Relaxed structures from a DFT study of O on As's site at the As core of the 30° Shockley partial in GaAs (F-43m)

They can include metastable forms and reference structures, such as a clean host or a free molecule. Learned potentials proposed many of the starting structures, and made any amorphous part.

The defect in the dipole's cell (As287Ga288O, net moment 1 μB), relaxed in r2SCAN:
576
Lattice="21.4436 -19.6645 0.9696 20.3312 19.6645 -0.8532 0 0 16.0337" pbc="T T T"
As 12.493 9.404 -0.362
Ga 28.717 10.226 -0.278
As 17.198 6.141 -0.186
As 24.151 6.122 -0.151
Ga 19.518 6.944 -0.152
Ga 26.457 6.939 -0.203
As 19.484 9.396 -0.163
As 26.419 9.391 -0.204
Ga 14.827 10.216 -0.234
Ga 21.799 10.204 -0.155
As 14.853 12.677 -0.206
Ga 17.27 3.693 -0.123
Ga 24.221 3.67 -0.099
As 21.793 12.657 -0.118
Ga 17.184 13.49 -0.13
Ga 24.1 13.467 -0.144
As 24.127 15.919 -0.07
Ga 15.251 0.438 0.04
As 17.254 15.947 -0.044
Ga 19.587 16.778 -0.016
As 13.005 -0.413 0.121
Ga 26.863 -2.859 0.233
As 31.645 -3.584 0.394
Ga 31.623 -6.067 0.494
Ga 10.561 -6.014 0.536
As 8.338 -7.007 0.615
O 10.154 -4.104 0.613
Ga 6.093 -2.939 0.721
Ga 34.002 -2.802 0.861
As 6.16 -0.465 0.869
Ga 3.926 0.431 0.972
As 41.228 -0.423 1.102
Ga 38.938 0.416 1.162
As 4.234 2.873 1.204
As 34.165 -0.359 1.28
Ga 6.605 3.646 1.267
As 6.647 6.113 1.368
Ga 34.487 3.764 1.506
As 34.52 6.21 1.536
Ga 8.984 6.92 1.554
Ga 11.327 10.252 1.616
As 11.422 2.781 1.683
As 32.191 3.003 1.676
As 13.685 6.121 1.719
Ga 29.909 7.005 1.676
As 29.883 9.447 1.7
As 9.646 -0.761 1.758
Ga 13.739 3.661 1.793
As 27.623 6.139 1.792
Ga 16.013 6.942 1.804
As 15.996 9.4 1.784
As 22.95 9.38 1.846
Ga 18.321 10.212 1.84
Ga 25.257 10.187 1.812
As 18.433 2.856 1.905
As 25.385 2.856 1.909
Ga 20.746 3.667 1.917
Ga 27.682 3.681 1.85
As 20.676 6.119 1.861
Ga 22.988 6.929 1.854
As 25.225 12.634 1.85
As 18.333 12.669 1.878
Ga 20.652 13.485 1.899
As 23.223 -0.421 2.044
As 30.046 -0.406 1.954
Ga 25.524 0.402 2.006
As 20.71 15.942 1.983
Ga 23.027 16.769 1.967
As 16.279 -0.41 2.104
Ga 11.786 0.366 2.071
Ga 18.58 0.406 2.063
As 18.732 -16.784 2.209
Ga 21.046 -15.957 2.176
As 14.029 -3.676 2.207
As 21.043 -3.686 2.183
Ga 9.554 -3.203 2.239
Ga 16.354 -2.863 2.17
Ga 23.357 -2.873 2.187
As 21.107 -13.502 2.25
Ga 16.495 -12.658 2.311
Ga 23.428 -12.688 2.26
As 16.497 -10.208 2.332
As 23.45 -10.231 2.286
Ga 18.808 -9.4 2.287
Ga 25.776 -9.421 2.33
As 25.768 -6.963 2.302
As 18.783 -6.948 2.266
Ga 14.132 -6.119 2.33
Ga 21.098 -6.138 2.251
As 28.054 -3.68 2.281
Ga 30.375 -2.82 2.32
Ga 11.841 -9.361 2.435
Ga 28.093 -6.137 2.375
Ga 32.172 0.661 2.376
As 30.45 -10.266 2.481
As 11.807 -6.886 2.457
As 32.792 -6.935 2.534
Ga 7.184 -6.227 2.634
As 7.227 -3.791 2.675
Ga 35.134 -6.147 2.757
As 35.193 -3.688 2.844
Ga 7.537 0.335 2.753
Ga 37.549 -2.884 2.94
As 2.841 -0.431 2.978
Ga 0.556 0.42 3.038
As 37.792 -0.43 3.149
Ga 35.509 0.377 3.245
As 7.818 2.773 3.257
As 35.616 2.869 3.46
Ga 33.366 7.03 3.55
Ga 10.176 3.575 3.608
As 10.166 6.062 3.591
As 12.493 9.403 3.648
Ga 31.085 3.854 3.691
As 31.048 6.27 3.682
Ga 12.492 6.928 3.697
Ga 28.726 10.223 3.728
As 14.927 2.851 3.841
As 28.844 2.864 3.842
As 17.188 6.123 3.824
Ga 26.462 6.943 3.803
As 19.484 9.391 3.846
As 26.425 9.393 3.804
Ga 14.824 10.222 3.776
As 14.844 12.685 3.807
As 21.918 2.85 3.931
Ga 17.254 3.669 3.89
Ga 24.221 3.667 3.908
As 24.157 6.12 3.855
Ga 19.51 6.936 3.858
Ga 21.801 10.206 3.855
As 21.803 12.663 3.893
Ga 17.176 13.492 3.885
Ga 24.114 13.48 3.872
As 24.183 15.939 3.937
Ga 22.063 0.399 4.038
Ga 28.916 0.382 3.978
As 17.236 15.949 3.979
Ga 19.565 16.777 4.002
As 19.768 -0.419 4.057
As 26.631 -0.423 4.054
Ga 15.06 0.408 4.082
As 22.189 -16.783 4.173
Ga 17.579 -15.956 4.231
Ga 24.521 -15.96 4.183
As 17.544 -3.684 4.181
As 24.532 -3.695 4.214
Ga 19.857 -2.872 4.166
Ga 26.85 -2.868 4.249
As 12.74 -0.446 4.198
As 17.636 -13.497 4.297
As 24.587 -13.505 4.267
Ga 19.948 -12.681 4.262
Ga 26.923 -12.701 4.327
As 19.962 -10.224 4.288
As 26.953 -10.236 4.347
Ga 15.334 -9.393 4.341
Ga 22.28 -9.412 4.286
As 22.263 -6.958 4.264
As 15.304 -6.944 4.319
Ga 17.614 -6.134 4.265
Ga 24.586 -6.149 4.29
Ga 12.928 -2.898 4.254
As 13.021 -10.187 4.413
As 29.299 -6.937 4.406
As 10.629 -3.694 4.427
As 31.663 -3.582 4.398
Ga 29.285 -9.412 4.457
Ga 10.666 -6.153 4.512
Ga 31.629 -6.066 4.499
As 8.373 -6.998 4.612
Ga 6.174 -2.913 4.738
As 6.422 -0.454 4.829
Ga 34.044 -2.839 4.855
Ga 4.095 0.409 4.94
Ga 32.259 0.657 4.86
As 41.157 -0.422 5.132
Ga 38.869 0.421 5.205
As 4.256 2.865 5.201
As 34.383 -0.423 5.276
Ga 6.611 3.652 5.253
As 6.653 6.119 5.36
Ga 34.507 3.774 5.48
As 34.523 6.22 5.536
As 32.229 2.982 5.639
Ga 8.989 6.923 5.555
Ga 11.327 10.256 5.623
As 11.39 2.781 5.713
As 13.677 6.112 5.732
Ga 29.9 7.007 5.714
As 29.884 9.442 5.72
Ga 13.726 3.649 5.812
Ga 27.671 3.681 5.829
As 27.615 6.136 5.802
Ga 16.009 6.936 5.812
As 15.995 9.395 5.79
Ga 18.322 10.209 5.847
Ga 25.264 10.192 5.82
As 30.247 -0.349 5.947
As 18.439 2.855 5.912
As 25.376 2.852 5.919
Ga 20.75 3.668 5.924
As 20.68 6.121 5.867
Ga 22.992 6.931 5.859
As 22.955 9.383 5.854
As 25.251 12.641 5.858
As 18.337 12.666 5.883
Ga 20.657 13.486 5.905
Ga 18.596 0.406 6.035
Ga 25.485 0.398 6.045
As 20.723 15.943 5.981
Ga 23.041 16.778 5.962
As 16.305 -0.422 6.053
As 23.195 -0.427 6.07
As 18.716 -16.78 6.222
Ga 21.034 -15.954 6.187
As 21.028 -3.688 6.187
Ga 16.4 -2.875 6.189
Ga 23.344 -2.877 6.194
As 21.1 -13.498 6.26
Ga 16.498 -12.654 6.315
Ga 23.422 -12.68 6.269
As 16.492 -10.204 6.338
As 23.449 -10.224 6.294
Ga 18.803 -9.399 6.295
Ga 25.778 -9.415 6.338
As 25.776 -6.955 6.309
As 18.776 -6.947 6.274
Ga 14.154 -6.157 6.338
Ga 21.091 -6.14 6.26
As 14.104 -3.707 6.252
As 28.078 -3.662 6.284
Ga 30.404 -2.783 6.317
Ga 11.629 0.381 6.268
Ga 11.869 -9.439 6.449
Ga 28.104 -6.124 6.381
As 30.451 -10.264 6.487
As 11.86 -7.002 6.456
As 32.789 -6.932 6.545
Ga 7.223 -6.226 6.643
Ga 9.522 -3.019 6.598
As 7.228 -3.787 6.726
Ga 35.128 -6.143 6.777
As 35.179 -3.683 6.881
As 2.878 -0.42 6.921
Ga 37.53 -2.869 6.963
Ga 0.587 0.421 6.996
Ga 7.36 0.425 6.956
As 37.707 -0.407 7.206
As 9.523 -0.627 7.255
Ga 35.411 0.462 7.336
As 7.765 2.845 7.29
As 35.594 2.926 7.483
Ga 10.153 3.6 7.63
As 10.157 6.08 7.603
Ga 33.369 7.004 7.572
Ga 31.086 3.733 7.677
As 31.068 6.185 7.681
Ga 12.49 6.934 7.706
As 12.494 9.408 7.655
Ga 28.72 10.221 7.737
As 14.952 2.853 7.847
As 28.815 2.885 7.84
As 17.196 6.133 7.831
Ga 26.456 6.934 7.814
As 26.423 9.385 7.813
Ga 14.828 10.218 7.783
As 14.853 12.68 7.812
Ga 29.003 0.44 7.912
As 21.915 2.849 7.942
Ga 17.264 3.682 7.895
Ga 24.22 3.667 7.918
As 24.15 6.12 7.866
Ga 19.517 6.942 7.865
As 19.487 9.395 7.854
Ga 21.803 10.207 7.862
As 21.804 12.662 7.9
Ga 17.184 13.493 7.888
Ga 24.115 13.474 7.875
As 26.703 -0.412 8.03
As 17.26 15.95 7.975
As 24.152 15.929 7.952
Ga 19.595 16.78 8.008
As 19.727 -0.417 8.074
Ga 15.219 0.414 8.062
Ga 22.029 0.396 8.057
As 22.196 -16.783 8.172
Ga 24.527 -15.959 8.181
Ga 17.578 -15.948 8.248
As 17.556 -3.685 8.208
As 24.542 -3.69 8.215
Ga 19.863 -2.869 8.181
Ga 26.862 -2.861 8.247
As 12.974 -0.457 8.153
As 17.631 -13.489 8.31
As 24.59 -13.504 8.266
Ga 19.945 -12.677 8.274
Ga 26.926 -12.706 8.329
As 19.961 -10.221 8.296
Ga 22.281 -9.411 8.295
As 15.307 -6.955 8.345
As 22.266 -6.955 8.271
Ga 17.615 -6.137 8.281
Ga 24.59 -6.145 8.296
Ga 12.986 -2.919 8.281
As 26.953 -10.24 8.353
Ga 15.332 -9.406 8.358
As 29.294 -6.939 8.415
As 31.645 -3.583 8.41
As 13.023 -10.213 8.454
Ga 29.284 -9.414 8.464
Ga 10.723 -6.297 8.502
Ga 31.622 -6.065 8.51
As 10.755 -3.889 8.501
As 8.389 -7.011 8.623
Ga 6.117 -2.903 8.753
Ga 34.001 -2.8 8.878
As 6.149 -0.431 8.887
Ga 3.91 0.438 8.99
As 41.23 -0.42 9.122
Ga 38.939 0.418 9.18
As 4.224 2.881 9.221
As 34.165 -0.356 9.297
Ga 6.585 3.681 9.284
As 6.64 6.138 9.385
Ga 34.485 3.772 9.532
As 34.514 6.22 9.572
Ga 8.984 6.927 9.572
Ga 11.327 10.256 9.632
As 11.432 2.808 9.697
As 32.19 3.005 9.695
As 13.691 6.132 9.735
Ga 29.906 7 9.692
As 29.888 9.438 9.718
As 9.595 -0.633 9.789
Ga 13.747 3.676 9.81
As 27.622 6.134 9.809
Ga 16.018 6.948 9.82
As 16 9.405 9.801
Ga 25.268 10.199 9.825
As 18.436 2.857 9.923
As 25.385 2.854 9.926
Ga 20.748 3.67 9.934
Ga 27.682 3.678 9.867
As 20.68 6.123 9.878
Ga 22.993 6.935 9.871
As 22.959 9.388 9.862
Ga 18.325 10.216 9.856
As 25.262 12.65 9.86
As 18.338 12.673 9.893
Ga 20.658 13.489 9.913
As 30.047 -0.405 9.972
Ga 25.524 0.401 10.022
As 20.73 15.945 10.004
Ga 23.055 16.771 9.995
As 16.283 -0.415 10.12
As 23.225 -0.423 10.059
Ga 11.774 0.395 10.089
Ga 18.581 0.408 10.079
As 18.731 -16.781 10.225
Ga 21.045 -15.956 10.193
As 21.05 -3.687 10.19
Ga 16.41 -2.867 10.216
Ga 23.361 -2.874 10.198
As 21.106 -13.5 10.266
Ga 16.492 -12.657 10.332
Ga 23.428 -12.687 10.277
As 23.448 -10.231 10.302
Ga 18.804 -9.401 10.306
Ga 25.776 -9.423 10.347
As 25.767 -6.964 10.318
As 18.782 -6.949 10.286
Ga 21.097 -6.14 10.268
As 14.117 -3.704 10.297
As 28.053 -3.68 10.297
Ga 30.374 -2.819 10.336
As 16.492 -10.208 10.356
Ga 14.153 -6.155 10.363
Ga 28.093 -6.137 10.391
Ga 32.172 0.663 10.395
As 30.45 -10.26 10.498
Ga 11.871 -9.43 10.493
As 11.858 -6.991 10.524
Ga 9.576 -3.015 10.486
As 32.792 -6.932 10.551
Ga 7.236 -6.21 10.644
As 7.27 -3.767 10.702
Ga 35.133 -6.145 10.774
Ga 7.511 0.405 10.77
As 35.193 -3.686 10.86
Ga 37.549 -2.883 10.956
As 2.845 -0.427 11.003
Ga 0.558 0.42 11.059
As 37.793 -0.428 11.166
Ga 35.509 0.377 11.263
As 7.802 2.82 11.275
As 35.617 2.869 11.48
Ga 10.173 3.583 11.623
As 10.166 6.069 11.608
Ga 33.365 7.04 11.602
Ga 31.086 3.857 11.71
As 31.048 6.274 11.703
Ga 12.493 6.932 11.713
As 12.494 9.407 11.664
Ga 28.731 10.229 11.741
As 17.19 6.127 11.84
Ga 26.465 6.947 11.819
As 26.429 9.398 11.819
Ga 14.825 10.224 11.792
As 14.845 12.687 11.822
As 14.93 2.853 11.855
As 21.922 2.854 11.947
As 28.844 2.866 11.86
Ga 17.256 3.673 11.907
Ga 24.224 3.67 11.924
As 24.16 6.124 11.872
Ga 19.512 6.94 11.874
As 19.488 9.395 11.861
Ga 21.806 10.21 11.87
As 21.812 12.667 11.904
Ga 17.177 13.493 11.899
Ga 24.125 13.486 11.877
Ga 28.917 0.383 11.996
As 17.237 15.949 11.992
As 24.226 15.943 11.969
Ga 19.567 16.777 12.014
As 19.776 -0.416 12.071
As 26.632 -0.422 12.071
Ga 15.062 0.408 12.093
Ga 22.069 0.403 12.053
As 22.189 -16.783 12.191
Ga 17.58 -15.955 12.249
Ga 24.52 -15.958 12.204
As 17.594 -3.685 12.208
As 24.533 -3.695 12.23
Ga 19.893 -2.868 12.185
As 12.742 -0.448 12.203
As 17.637 -13.496 12.317
As 24.587 -13.503 12.286
Ga 19.949 -12.681 12.281
As 19.963 -10.224 12.306
Ga 22.281 -9.412 12.304
As 22.265 -6.957 12.282
Ga 17.622 -6.136 12.293
Ga 24.587 -6.15 12.307
Ga 12.953 -2.902 12.299
Ga 26.851 -2.867 12.266
Ga 26.922 -12.698 12.353
As 26.953 -10.234 12.368
Ga 15.336 -9.394 12.373
As 15.311 -6.949 12.364
As 29.298 -6.936 12.423
As 31.661 -3.582 12.415
As 13.02 -10.174 12.501
Ga 29.285 -9.411 12.476
Ga 10.675 -6.135 12.517
Ga 31.628 -6.066 12.516
As 8.383 -6.992 12.636
As 10.659 -3.678 12.626
Ga 6.235 -2.916 12.773
As 6.438 -0.454 12.843
Ga 34.042 -2.84 12.871
Ga 32.258 0.657 12.879
Ga 4.107 0.406 12.967
As 41.159 -0.423 13.151
Ga 38.87 0.42 13.223
As 4.259 2.863 13.221
As 34.382 -0.425 13.293
Ga 6.613 3.649 13.288
As 6.654 6.116 13.388
Ga 34.509 3.77 13.503
As 34.529 6.214 13.567
Ga 8.99 6.922 13.575
Ga 11.327 10.255 13.641
As 11.383 2.773 13.725
As 32.229 2.983 13.658
As 13.675 6.111 13.746
Ga 29.906 7.022 13.732
As 29.885 9.463 13.741
Ga 13.722 3.646 13.823
Ga 27.675 3.689 13.846
As 27.621 6.147 13.819
Ga 16.008 6.936 13.827
As 15.994 9.395 13.806
Ga 25.262 10.19 13.834
As 18.445 2.863 13.928
As 25.38 2.857 13.935
Ga 20.755 3.673 13.94
As 20.682 6.124 13.884
Ga 22.994 6.933 13.875
As 22.954 9.383 13.87
Ga 18.321 10.208 13.862
As 25.235 12.637 13.87
As 18.338 12.665 13.896
Ga 20.657 13.486 13.915
As 30.246 -0.348 13.965
Ga 18.608 0.415 14.047
As 20.721 15.942 13.993
Ga 23.039 16.774 13.97
As 16.32 -0.41 14.063
As 23.198 -0.423 14.087
Ga 25.487 0.403 14.062
As 18.719 -16.781 14.239
Ga 21.036 -15.955 14.206
As 21.041 -3.686 14.213
Ga 16.45 -2.857 14.204
Ga 23.354 -2.875 14.215
As 21.102 -13.499 14.278
Ga 16.502 -12.654 14.337
Ga 23.424 -12.68 14.289
As 23.451 -10.224 14.312
Ga 18.809 -9.4 14.316
As 25.777 -6.954 14.328
As 18.784 -6.948 14.298
Ga 21.098 -6.138 14.28
As 14.166 -3.684 14.264
As 28.077 -3.661 14.302
Ga 30.403 -2.783 14.335
Ga 11.646 0.374 14.28
As 16.498 -10.205 14.364
Ga 25.779 -9.414 14.359
Ga 14.144 -6.124 14.367
Ga 28.105 -6.123 14.399
As 30.451 -10.265 14.505
Ga 11.842 -9.331 14.517
As 32.789 -6.933 14.562
As 11.803 -6.849 14.557
Ga 7.196 -6.225 14.658
Ga 35.128 -6.144 14.794
As 7.299 -3.796 14.777
As 35.177 -3.684 14.896
As 2.883 -0.424 14.94
Ga 9.679 -3.184 14.955
Ga 37.529 -2.872 14.977
Ga 0.592 0.419 15.014
Ga 7.404 0.352 14.977
As 37.708 -0.412 15.221
As 9.582 -0.731 15.307
As 7.785 2.794 15.305
Ga 35.412 0.454 15.352
As 35.599 2.915 15.498
Ga 10.155 3.589 15.649
As 10.157 6.071 15.621
Ga 33.363 7.02 15.587
Ga 31.087 3.737 15.694
As 31.068 6.191 15.698
Ga 12.488 6.929 15.722
Ga 29.003 0.443 15.929
As 14.958 2.871 15.859
As 28.816 2.889 15.857
As 26.704 -0.41 16.048
As 21.916 2.851 15.959
As 19.729 -0.414 16.091
Ga 22.031 0.399 16.074
As 22.199 -16.785 16.19
Ga 24.531 -15.964 16.2
As 17.563 -3.679 16.232
As 24.543 -3.687 16.238
Ga 12.883 -2.874 16.181
Ga 19.869 -2.865 16.205
Ga 17.58 -15.951 16.265
As 17.637 -13.493 16.327
As 24.592 -13.508 16.285
Ga 19.949 -12.679 16.291
As 19.967 -10.223 16.315
Ga 22.284 -9.41 16.313
As 22.271 -6.955 16.29
Ga 17.613 -6.133 16.298
Ga 24.593 -6.143 16.315
Ga 26.929 -12.711 16.354
As 26.955 -10.243 16.374
Ga 15.333 -9.392 16.376
As 15.302 -6.942 16.362
As 29.295 -6.94 16.433
As 13.019 -10.186 16.471
Ga 29.285 -9.416 16.482
